Relaxed surfaces of TlI (Pm-3m)

Miller indices refer to the conventional cell with roughly a = 4.2 Å. A slab's termination, or an adsorbate's site, needn't be the most stable one. Unless it was free, the lattice is the bulk crystal's, which may come from another functional.

A (211) slab (9 I and 9 Tl atoms), relaxed in r2SCAN+rVV10:
18
Lattice="5.9194 0 0 0 7.2498 0 0 0 28.0703" pbc="T T F"
I 0 3.776 7.228
Tl 0 0.08 7.473
I 2.96 1.079 8.841
Tl 2.96 4.592 8.854
Tl 0 2.498 10.608
I 0 6.086 10.661
Tl 2.96 0.007 12.292
I 2.96 3.616 12.283
I 0 1.208 14.035
Tl 0 4.833 14.035
Tl 2.96 2.41 15.778
I 2.96 6.05 15.787
I 0 3.58 17.409
Tl 0 7.168 17.462
I 2.96 1.338 19.229
Tl 2.96 5.074 19.216
Tl 0 2.337 20.598
I 0 5.891 20.842

A (111) slab (12 I and 12 Tl atoms), relaxed in r2SCAN+rVV10 with the first 10 atoms held:
24
Lattice="5.9194 0 0 0 10.2527 0 0 0 28.8995" pbc="T T F"
Tl 0 3.418 12.033
Tl 2.96 8.544 12.033
I 2.96 1.709 13.241
I 0 6.835 13.241
Tl 0 0 14.45
Tl 2.96 5.126 14.45
I 0 3.418 15.658
I 2.96 8.544 15.658
Tl 2.96 1.709 16.866
Tl 0 6.835 16.866
Tl 0 0.002 7.606
I 2.96 8.682 8.323
I 0 3.299 8.399
Tl 0 6.63 9.623
Tl 2.96 1.898 9.704
I 2.96 5.179 10.86
I 0 10.196 10.883
I 2.96 5.183 18.017
I 0 10.2 18.04
Tl 0 3.229 19.195
Tl 2.96 8.749 19.277
I 2.96 1.827 20.5
I 0 6.697 20.577
Tl 2.96 5.124 21.293

A (210) slab (16 I and 16 Tl atoms), relaxed in r2SCAN+rVV10 with the first 14 atoms held:
32
Lattice="8.3713 0 0 0 9.3594 0 0 0 29.3751" pbc="T T F"
I 2.093 4.68 11.88
I 6.278 4.68 11.88
Tl 0 7.488 12.816
Tl 4.186 7.488 12.816
I 2.093 0.936 13.752
I 6.278 0.936 13.752
Tl 0 3.744 14.688
Tl 4.186 3.744 14.688
I 2.093 6.552 15.623
I 6.278 6.552 15.623
Tl 0 0 16.559
Tl 4.186 0 16.559
I 2.093 2.808 17.495
I 6.278 2.808 17.495
Tl 0 0.431 7.509
I 2.085 2.917 8.141
I 6.287 2.917 8.141
Tl 0 5.435 9.221
Tl 4.186 5.494 9.252
I 2.063 8.364 9.899
I 6.308 8.364 9.899
Tl 4.186 1.677 10.606
Tl 0 1.833 11.028
Tl 4.186 5.655 18.347
Tl 0 5.81 18.77
I 2.122 8.483 19.476
I 6.249 8.483 19.476
Tl 0 1.993 20.123
Tl 4.186 2.053 20.154
I 2.101 4.57 21.234
I 6.27 4.57 21.234
Tl 4.186 7.057 21.867

A (110) slab (5 I and 5 Tl atoms), relaxed in r2SCAN+rVV10:
10
Lattice="4.1857 0 0 0 5.9194 0 0 0 26.2388" pbc="T T F"
I 2.093 2.96 7.193
Tl 0 0 7.354
I 2.093 0 10.143
Tl 0 2.96 10.083
Tl 0 0 13.119
I 2.093 2.96 13.119
I 2.093 0 16.095
Tl 0 2.96 16.155
Tl 0 0 18.885
I 2.093 2.96 19.046

A (110) slab (7 I and 7 Tl atoms), relaxed in r2SCAN+rVV10 with the first 6 atoms held:
14
Lattice="4.1857 0 0 0 5.9194 0 0 0 32.1582" pbc="T T F"
Tl 0 0 13.119
I 2.093 2.96 13.119
I 2.093 0 16.079
Tl 0 2.96 16.079
Tl 0 0 19.039
I 2.093 2.96 19.039
I 2.093 2.96 7.193
Tl 0 0 7.354
I 2.093 0 10.143
Tl 0 2.96 10.083
I 2.093 0 22.015
Tl 0 2.96 22.075
Tl 0 0 24.804
I 2.093 2.96 24.965
